Relaxed point defects in Cu2CdSnS4 (Pmn21)

Each is one defect in a periodic cell, named by the atoms that it adds and removes. Nearby atoms may have rearranged, and its site needn't be the most stable one. Unless it was free, the lattice is the bulk crystal's, which may come from another functional.

One Cu vacancy (Cd8Cu15S32Sn8), relaxed in r2SCAN:
63
Lattice="7.853 6.7185 -6.4303 7.853 -6.7185 -6.4303 -7.853 -6.7185 -6.4303" pbc="T T T"
S 5.838 -5.724 -17.005
Cu 5.897 -7.847 -16.09
Sn 3.938 -4.525 -16.082
Cd 7.915 -4.506 -16.119
S 1.895 -7.714 -13.779
S 5.923 -7.717 -13.787
S 5.941 -0.99 -13.782
S 9.751 -1.002 -13.795
S 13.792 -0.986 -13.784
S 3.929 -4.653 -13.641
S 7.851 -4.552 -13.543
Cd 3.905 -9.03 -12.881
Cu 1.965 -5.588 -12.878
Cu 5.887 -5.594 -12.875
Cd 3.867 -2.19 -12.875
Sn 7.84 -2.204 -12.876
Cd 11.782 -2.233 -12.855
S -2.016 -5.725 -10.576
S 2.026 -5.73 -10.576
S 5.85 -5.722 -10.575
S 2.055 0.996 -10.608
S 5.844 1.003 -10.578
S 9.877 0.993 -10.567
S -0.013 -8.77 -10.443
S 7.852 -2.06 -10.437
S 0.007 -2.047 -10.443
S 3.928 -8.905 -10.316
S 3.919 -2.17 -10.308
S 11.778 -2.176 -10.308
Cu 1.958 -7.858 -9.672
Cu -1.966 -7.842 -9.653
Cu 5.883 -7.846 -9.657
Cd 0.002 -4.475 -9.655
Sn 3.937 -4.526 -9.666
Cu 1.96 -1.075 -9.658
Cu 5.891 -1.123 -9.67
Sn 3.903 2.169 -9.658
Sn -3.912 -4.528 -9.616
Cd 7.874 -4.492 -9.581
Cu 9.808 -1.133 -9.648
Cd 7.854 2.241 -9.634
S -5.966 -7.68 -7.364
S 1.895 -0.988 -7.354
S 5.931 -0.971 -7.366
S -3.933 -4.706 -7.229
S 3.909 -4.67 -7.224
S 3.922 2.059 -7.209
S 0.01 -4.547 -7.1
S 7.832 -4.523 -7.07
S 7.845 2.18 -7.086
Cu -1.972 -5.566 -6.455
Cu 5.887 -5.565 -6.453
Sn 7.825 -2.209 -6.46
Sn 7.884 4.554 -6.466
Cu 1.961 -5.604 -6.439
Sn -0.015 -2.191 -6.446
Cd 3.925 -2.236 -6.441
Cu 1.962 1.133 -6.432
Cu 5.882 1.141 -6.439
S 2.032 0.997 -4.139
S -0.004 -2.048 -4.007
S 3.923 -2.172 -3.887
Cu 1.95 -1.133 -3.204
